Relaxed point defects in MgSnAsP (I212121)

Each is one defect in a periodic cell, named by the atoms that it adds and removes. Nearby atoms may have rearranged, and its site needn't be the most stable one. Unless it was free, the lattice is the bulk crystal's, which may come from another functional.

Cr in place of one Sn atom (As12CrMg12P12Sn11, charge -4, atomic moments summing to 3.2 μB), loosely relaxed in r2SCAN+rVV10:
48
Lattice="-2.967 -9.016 -5.8371 2.967 -9.016 5.8371 -11.8681 0 0" pbc="T T T"
Mg -8.853 -7.548 -4.588
Sn -11.898 -10.62 -4.392
Sn -5.855 -10.489 -4.388
Mg -2.939 -7.523 -4.423
As -10.317 -9.046 -3.025
As -7.491 -6.023 -2.976
As -1.595 -12.07 -2.887
As -7.392 -12.028 -2.916
As -1.499 -6.004 -2.882
As -4.368 -8.988 -2.829
Sn -5.818 -13.56 -1.468
Sn -11.884 -13.533 -1.408
Mg -8.901 -10.526 -1.428
Sn -11.878 -7.64 -1.431
Sn -5.903 -7.405 -1.396
Mg -8.923 -4.565 -1.366
Mg -3.061 -4.5 -1.361
Mg -2.907 -10.464 -1.262
P -7.457 -8.959 -0.061
P -7.417 -14.993 -0.05
P -10.378 -12.045 0.009
P -4.46 -12.023 0.043
P -10.404 -6.104 -0.016
P -7.482 -3.082 0.037
P -1.454 -3.028 0.009
P -10.378 -0.074 0.006
P -4.366 -0.084 -0.027
P -1.472 -14.954 0.091
P -1.488 -8.915 0.071
P -4.431 -6.037 0.057
Cr -2.89 -7.372 1.274
Sn -8.886 -13.554 1.422
Mg -0.056 -10.491 1.365
Mg -5.934 -10.416 1.385
Sn -8.896 -7.523 1.437
Mg -0.056 -4.645 1.417
Mg -5.917 -4.536 1.379
Sn -2.968 -13.443 1.505
As -4.429 -8.773 2.589
As -7.351 -12.024 2.897
As 1.448 -9.02 2.95
As -1.491 -6.141 2.908
As -1.532 -11.891 3.003
As -7.376 -6.043 2.98
Sn -8.898 -10.563 4.412
Sn -3.235 -10.308 4.395
Mg -5.843 -7.644 4.397
Mg 0.011 -7.448 4.509

Cr in place of one Sn atom (As12CrMg12P12Sn11, charge -3, atomic moments summing to 3.7 μB), loosely relaxed in r2SCAN+rVV10:
48
Lattice="-2.967 -9.016 -5.8371 2.967 -9.016 5.8371 -11.8681 0 0" pbc="T T T"
P -13.381 -9.065 -5.804
Mg -8.889 -7.509 -4.584
Sn -11.866 -10.549 -4.396
Sn -5.94 -10.517 -4.387
Mg -2.973 -7.505 -4.411
As -10.289 -9.016 -2.996
As -7.496 -6.007 -2.985
As -7.44 -12.042 -2.905
As -1.548 -12.044 -2.921
As -4.441 -9.006 -2.884
As -1.494 -6.011 -2.877
Sn -5.826 -13.541 -1.468
Sn -11.873 -13.531 -1.431
Mg -8.89 -10.517 -1.392
Sn -11.862 -7.612 -1.421
Sn -5.932 -7.418 -1.406
Mg -8.902 -4.514 -1.38
Mg -2.909 -10.453 -1.317
Mg -3.034 -4.574 -1.302
P -7.435 -14.952 -0.044
P -1.48 -14.972 0.039
P -10.378 -12.06 -0.003
P -4.447 -11.997 0.033
P -7.425 -8.967 -0.012
P -1.484 -8.922 0.043
P -10.382 -6.067 -0.019
P -7.418 -2.996 0.015
P -1.489 -2.99 0.018
P -4.423 -0.075 -0.048
P -4.444 -6.112 0.075
Mg -0.037 -10.491 1.321
Cr -2.931 -7.499 1.333
Mg -5.903 -4.543 1.345
Sn -8.897 -13.535 1.442
Mg -5.879 -10.405 1.449
Sn -8.905 -7.518 1.434
Mg -0.052 -4.605 1.42
Sn -2.971 -13.473 1.452
As -7.374 -11.997 2.911
As -1.425 -12.007 2.941
As 1.427 -9.012 2.928
As -4.384 -8.88 2.861
As -1.531 -6.108 2.868
As -7.374 -6.028 2.94
Sn -3.05 -10.481 4.345
Sn -8.923 -10.53 4.416
Mg -0.03 -7.438 4.444
Mg -5.904 -7.589 4.453

Cr in place of one Sn atom (As12CrMg12P12Sn11, charge -1, atomic moments summing to 2.6 μB), loosely relaxed in r2SCAN+rVV10:
48
Lattice="-2.967 -9.016 -5.8371 2.967 -9.016 5.8371 -11.8681 0 0" pbc="T T T"
Mg -8.932 -7.527 -4.504
Mg -2.935 -7.509 -4.465
Sn -11.887 -10.535 -4.391
Sn -5.916 -10.519 -4.378
As -7.491 -6.008 -2.968
As -7.441 -12.038 -2.92
As -1.57 -12.005 -2.88
As -10.374 -9.016 -2.91
As -4.405 -8.996 -2.899
As -1.515 -5.995 -2.889
Sn -5.89 -13.588 -1.491
Sn -5.96 -7.472 -1.454
Sn -11.871 -13.519 -1.439
Mg -8.902 -10.528 -1.38
Sn -11.903 -7.535 -1.382
Mg -8.893 -4.498 -1.376
Mg -2.939 -10.426 -1.263
Mg -3.006 -4.552 -1.291
P -7.439 -14.984 -0.035
P -1.469 -14.98 0.014
P -10.39 -12.062 0.004
P -4.453 -12.078 -0.018
P -7.427 -8.969 -0.021
P -10.377 -6.045 0
P -1.473 -2.978 0.027
P -7.416 -2.936 -0.013
P -4.432 -0.055 0.01
P -10.358 -0.043 -0.027
P -4.467 -6.152 0.051
P -1.508 -8.866 0.168
Cr -2.994 -7.456 1.349
Mg -5.911 -4.5 1.317
Sn -8.894 -13.525 1.436
Sn -2.964 -13.511 1.44
Mg -5.886 -10.455 1.365
Mg -0.016 -10.507 1.38
Sn -8.901 -7.516 1.433
Mg -0.044 -4.583 1.435
As -4.317 -8.902 2.777
As -7.356 -11.999 2.898
As -1.43 -12.041 2.948
As 1.455 -9.019 2.937
As -1.532 -6.197 2.855
As -7.38 -5.993 2.897
Sn -8.896 -10.536 4.406
Sn -2.975 -10.472 4.361
Mg -5.887 -7.549 4.377
Mg -0.001 -7.488 4.473

Cr in place of one Sn atom (As12CrMg12P12Sn11, charge +1, atomic moments summing to 1.3 μB), loosely relaxed in r2SCAN+rVV10:
48
Lattice="-2.967 -9.016 -5.8371 2.967 -9.016 5.8371 -11.8681 0 0" pbc="T T T"
Mg -2.948 -7.497 -4.521
Sn -11.883 -10.518 -4.402
Sn -5.911 -10.478 -4.384
Mg -8.914 -7.513 -4.444
As -7.462 -11.996 -2.943
As -1.547 -11.996 -2.876
As -10.385 -9.017 -2.891
As -4.358 -8.993 -2.91
As -7.436 -6.028 -2.889
As -1.553 -5.988 -2.903
Sn -11.865 -13.532 -1.462
Sn -5.974 -13.526 -1.445
Mg -8.918 -10.521 -1.359
Sn -11.889 -7.475 -1.419
Sn -5.9 -7.528 -1.417
Mg -8.886 -4.496 -1.368
Mg -2.977 -10.492 -1.277
Mg -2.954 -4.537 -1.244
P -1.509 -14.997 -0.054
P -7.438 -14.998 -0.006
P -10.408 -12.073 -0.006
P -4.46 -12.1 0.019
P -7.41 -8.983 -0.007
P -10.381 -6.038 0.009
P -7.403 -2.934 -0.017
P -1.464 -2.941 0.045
P -1.574 -8.804 0.137
P -4.335 -6.242 0.15
Mg -5.892 -4.498 1.324
Sn -2.959 -13.559 1.446
Sn -8.91 -13.507 1.442
Mg -5.927 -10.493 1.376
Mg -0.047 -10.546 1.371
Sn -8.897 -7.524 1.415
Cr -2.954 -7.536 1.405
Mg -0.001 -4.529 1.408
As -4.274 -8.908 2.782
As -1.67 -6.119 2.769
As -7.372 -12.012 2.922
As 1.439 -9.026 2.884
As -7.372 -5.997 2.865
As -1.422 -12.084 2.958
Sn -8.911 -10.519 4.391
Sn -2.926 -10.504 4.391
Mg -5.911 -7.52 4.382
Mg -0.031 -7.492 4.377
P -7.384 -9.057 5.786
P -1.47 -9.021 5.832

Na in place of one Mg atom (As12Mg11NaP12Sn12, charge +1), relaxed in r2SCAN+rVV10:
48
Lattice="-2.967 -9.016 -5.8371 2.967 -9.016 5.8371 -11.8681 0 0" pbc="T T T"
Sn -5.864 -10.253 -4.483
Mg -8.94 -7.51 -4.507
Sn -11.769 -10.624 -4.366
As -4.341 -8.089 -3.676
As -1.511 -12.145 -2.916
As -7.317 -11.838 -2.899
As -10.332 -9.039 -2.905
As -1.549 -5.972 -2.769
As -7.714 -5.947 -2.814
Sn -5.948 -7.34 -1.552
Sn -5.983 -13.546 -1.453
Sn -11.857 -13.593 -1.38
Sn -11.85 -7.516 -1.444
Mg -8.924 -10.535 -1.332
Mg -2.742 -10.708 -1.211
Mg -2.984 -4.474 -1.22
Mg -9.044 -4.445 -1.228
P -7.352 -8.939 -0.115
P -7.49 -14.978 0.001
P -4.453 -12.12 -0.043
P -1.465 -8.975 -0.004
P -1.485 -2.864 0.036
P -10.253 -0.253 0.002
P -10.418 -12.13 0.072
P -10.428 -6.089 0.078
P -4.493 -6.064 0.087
P -7.363 -3.115 0.08
P -1.87 -15.416 0.432
Na -11.021 -15.865 0.571
Mg -5.946 -10.525 1.254
Mg -0.005 -10.52 1.423
Sn -2.982 -7.57 1.439
Sn -8.811 -7.5 1.403
Mg -0.09 -4.528 1.354
Mg -5.835 -4.475 1.54
Sn -3.159 -13.55 1.594
Sn -8.889 -13.533 1.573
As -4.456 -9.161 2.849
As -1.447 -12.115 2.922
As -7.324 -11.979 2.891
As -10.336 -9.003 2.895
As -1.495 -6.027 2.911
As -7.325 -6.105 3.061
Sn -3.01 -10.669 4.397
Sn -8.858 -10.54 4.385
Mg -0.105 -7.638 4.393
Mg -5.781 -7.731 4.471
P -1.624 -9.099 5.747

Na in place of one Mg atom (As12Mg11NaP12Sn12, atomic moments summing to 0.5 μB), loosely relaxed in r2SCAN+rVV10:
48
Lattice="-2.967 -9.016 -5.8371 2.967 -9.016 5.8371 -11.8681 0 0" pbc="T T T"
Mg -8.925 -7.576 -4.464
Sn -5.883 -10.535 -4.362
Sn -12.04 -10.399 -4.358
Na -4.119 -6.275 -3.465
As -7.444 -12.085 -2.973
As -4.292 -9.019 -2.994
As -13.287 -6.133 -3.034
As -10.357 -9.041 -2.87
As -1.424 -12.153 -2.78
As -7.457 -6.152 -2.814
Sn -11.638 -13.817 -1.56
Sn -5.959 -13.582 -1.457
Mg -8.946 -10.649 -1.414
Mg -2.907 -10.523 -1.384
Sn -11.836 -7.492 -1.4
Mg -2.69 -4.543 -1.362
Sn -5.853 -7.74 -1.335
Mg -8.876 -4.451 -1.28
P -0.797 -15.768 -0.275
P -4.332 -6.103 -0.103
P -11.08 -17.332 -0.021
P -10.361 -12.237 -0.047
P -4.507 -12.026 -0.031
P -7.479 -9.092 -0.024
P -1.489 -8.957 0.019
P -10.35 -6.047 0.026
P -1.396 -2.889 0.004
P -4.378 -0.042 0.021
P -7.39 -14.964 0.064
P -7.437 -2.857 0.056
Mg -0.084 -10.717 1.174
Mg -5.836 -4.483 1.154
Sn -8.908 -7.576 1.405
Mg 0.067 -4.449 1.393
Sn -8.831 -13.477 1.54
Mg -5.952 -10.458 1.452
Sn -2.927 -7.497 1.497
Sn -3.348 -13.312 1.696
As -7.158 -6.107 2.632
As 1.348 -9.181 2.659
As -1.452 -12.097 2.961
As -7.345 -11.922 3.045
As -4.49 -8.966 3.016
As -1.352 -5.999 2.957
Sn -8.955 -10.297 4.389
Mg 0.119 -7.675 4.36
Sn -2.955 -10.484 4.463
Mg -6.031 -7.435 4.562

Na in place of one Mg atom (As32Mg31NaP32Sn32, charge -1), relaxed in r2SCAN+rVV10:
128
Lattice="-11.8681 0 11.6742 11.8681 0 11.6742 0 12.0213 11.6742" pbc="T T T"
As -1.457 0.007 2.924
Sn -2.965 1.496 4.374
Mg 0.005 4.494 4.439
P -4.464 0.067 5.822
P 1.492 0.056 5.827
P -1.489 2.959 5.827
Sn 0.002 1.509 7.261
As -7.453 0.009 8.746
As -1.52 0 8.744
As -4.415 3.017 8.75
As 1.525 3.014 8.746
As -1.527 6.005 8.75
Sn -5.935 4.507 10.242
Sn 0.004 4.514 10.228
Sn 5.934 4.522 10.227
Sn 0.041 10.488 10.242
Mg -8.891 1.512 10.296
Mg -2.963 1.51 10.293
Mg 2.968 1.506 10.298
Mg 8.89 1.504 10.318
Mg -2.954 7.523 10.309
Mg 2.981 7.507 10.29
P -7.422 3.066 11.685
P -1.482 3.06 11.671
P 4.448 3.062 11.667
P -4.439 5.965 11.668
P 1.487 5.97 11.672
P -1.486 9.07 11.685
Mg -5.937 1.5 13.028
Mg 0.002 1.509 13.035
Mg 5.939 1.518 13.037
Mg 0.005 7.526 13.04
Sn -2.962 4.513 13.122
Sn 2.969 4.515 13.116
Sn -8.913 4.508 13.155
Sn -2.964 10.517 13.161
As -7.372 -0.001 14.586
As -1.44 0.008 14.593
As 4.489 0.016 14.595
As -10.419 2.999 14.597
As -4.488 2.999 14.59
As 1.444 3.007 14.594
As 7.377 3.024 14.588
As -7.361 6.034 14.584
As -1.439 6.02 14.598
As 4.487 6.016 14.603
As -4.516 8.988 14.588
As 1.465 9.025 14.582
Sn -8.9 1.522 16.05
Sn -2.965 1.505 16.079
Sn 2.964 1.509 16.081
Mg -5.934 4.514 16.137
Mg 5.933 4.509 16.147
Sn -8.896 7.508 16.067
Sn -2.973 7.52 16.069
Sn 2.964 7.523 16.071
Sn 8.906 7.523 16.074
Mg -5.935 10.516 16.14
Mg -0.002 10.545 16.114
Mg 5.937 10.535 16.147
Mg 0.001 4.512 16.152
P -4.44 0.048 17.526
P 1.478 0.057 17.524
P -7.402 2.95 17.503
P -1.481 2.958 17.522
P 4.441 2.969 17.523
P -10.397 6.047 17.485
P -4.448 6.058 17.512
P 1.482 6.073 17.514
P 7.415 6.069 17.512
P -7.422 8.97 17.511
P -1.472 8.987 17.481
P 4.456 8.974 17.512
Mg -8.904 4.5 18.841
Mg -2.961 10.539 18.836
Sn 5.935 1.504 18.947
Mg -2.965 4.514 18.884
Mg 2.951 4.515 18.887
Mg 8.901 4.508 18.863
Sn -5.933 7.516 18.948
Sn -0.006 7.543 18.937
Mg 2.97 10.532 18.866
Sn -5.933 1.513 18.954
Sn -0.002 1.509 18.982
Sn 5.935 7.521 18.96
As -4.411 3.005 20.433
As -7.462 5.996 20.403
As 4.413 6.011 20.435
As -1.523 6.053 20.401
As -10.346 8.986 20.405
As -4.404 9.043 20.397
As 1.53 9.03 20.424
As 7.457 9.027 20.438
As 4.418 12.018 20.43
As 1.5 3.036 20.456
Sn -0.043 4.552 21.913
Sn -5.931 10.519 21.895
Sn 0.001 10.524 21.902
Sn 5.936 10.528 21.922
Mg -2.98 7.534 21.961
Mg 2.956 7.511 21.983
P -1.607 3.175 23.269
P -4.498 6.022 23.334
P -7.368 9.022 23.332
P -1.484 9.067 23.344
P 4.438 9.069 23.345
P -10.262 11.874 23.263
P -4.444 11.977 23.336
P 1.485 11.977 23.347
P 1.485 5.966 23.357
P 7.419 11.966 23.369
Na -0.009 1.504 24.535
Mg -5.934 7.523 24.738
Mg 0 7.514 24.714
Mg 5.93 7.512 24.691
Sn -3.013 4.564 24.762
Sn -8.852 10.486 24.754
Sn -2.966 10.525 24.787
Sn 2.965 10.524 24.799
As -1.46 6.023 26.262
As -4.485 9.028 26.278
As 1.442 9.016 26.274
Mg 0 10.523 27.826
P -1.481 8.969 29.196
Sn 0.007 7.496 30.614
Mg -2.949 10.528 30.569
Mg 2.964 10.518 30.554
As -1.503 12.009 32.14
